Tetragonal Y2SeO6 from first principles

Y2SeO6 was derived from Y2SO6 (I-42m; itself a constructed crystal) by replacing S by Se.

Method
The geometry is from HSE06 (VASP, 520 eV cutoff) under symmetry constraints. Single-point runs followed with G0W0@r2SCAN (VASP). Values from r2SCAN (VASP) follow a separate relaxation.

Computing times, on virtual CPUs of a shared Intel Xeon server
Method | k-points | One run
HSE06 (VASP) | 4×4×4 | 8 min on 16 CPUs
r2SCAN (VASP) | 7×7×7 | 4.1 min on 1 CPU
revTPSS (VASP) | 7×7×7 | 3.6 min on 2 CPUs
rMS-RPBEl (VASP) | 7×7×7 | 3.5 min on 1 CPU
HSE12s (VASP) | 4×4×4 | 7.1 min on 16 CPUs
G0W0@r2SCAN (VASP) | 4×4×4 | 17 min on 16 CPUs
evGW@r2SCAN (VASP) | 3×3×3 | 16 min on 16 CPUs
G0W0+BSE (VASP) | 5×5×5 | 12 min on 16 CPUs
One run is the wall time to compute the 9-atom cell from scratch, at fixed geometry with those k-points, plus any analysis of its bands, orbitals and charges, which differs between methods. Semilocal runs correct the energies, forces and stresses of HSE06 (VASP) for a coarse k-mesh, and a single run's time leaves them out. The time of a method with +BSE in its name includes its semilocal bands and screening, but not the run whose gap it borrows.

The G0W0@r2SCAN gap is rough, as its basis and k-mesh aren't fully converged. The HSE06 k-mesh is coarse, which can put its gap about 0.05 eV off.

Properties
Method | Band gap (eV) | Formation energy (eV/atom) | Volume per atom (Å³) | Harmonic-mean electron mass (m_e)
HSE06 | 5.71 | −2.433 | 13.43 | 0.623
G0W0@r2SCAN | 6.49 | n/a | n/a | n/a
r2SCAN | 4.32 | −2.544 | 13.50 | 0.733

In HSE06 the gap is indirect; the valence edge is mainly O p. evGW@r2SCAN tends to overestimate gaps. The self-consistent evGW@r2SCAN in the program VASP gives a band gap of 7.35 eV. Local-orbital AM05 in the program SIESTA disagrees on the harmonic-mean electron mass, giving 0.949 m_e. Excitons were added by the Bethe-Salpeter equation (G0W0+BSE, in VASP), on r2SCAN bands moved rigidly to the gap of G0W0@r2SCAN. In tests, such excitons' binding energies lay 10 to 90% above those of published calculations. The ions are held still. In a polar crystal their screening weakens the real binding, at times severalfold if it is well under 1 eV. The equation's k-mesh and limited bands can put its refractive index 5% off, or 10% near the absorption edge. Too narrow a borrowed gap puts the excitons too low by as much, and an index too high. In G0W0+BSE, the lowest direct exciton's binding energy is 1.67 eV and the mean refractive index at 589 nm is 1.88. The binding energy counts from the smallest direct gap, and that exciton is dark or weak.

Stability
At 0 K, the machine-learned potential MACE-MPA-0 finds it unstable, with imaginary vibration in a supercell of 36 atoms (down to 87i cm⁻¹).

Structure
data_Y2SeO6
_symmetry_space_group_name_H-M 'I-42m'
_symmetry_Int_Tables_number 121
_cell_length_a 4.029
_cell_length_b 4.029
_cell_length_c 14.888
_cell_angle_alpha 90
_cell_angle_beta 90
_cell_angle_gamma 90
loop_
_atom_site_label
_atom_site_fract_x
_atom_site_fract_y
_atom_site_fract_z
O1 0 0.5 0.25
O2 0.2262 0.2262 0.067
Se1 0 0 0
Y1 0 0 0.3192

Y has 6 O at 2.26 to 2.30 Å; Se has 4 O at 1.63 Å.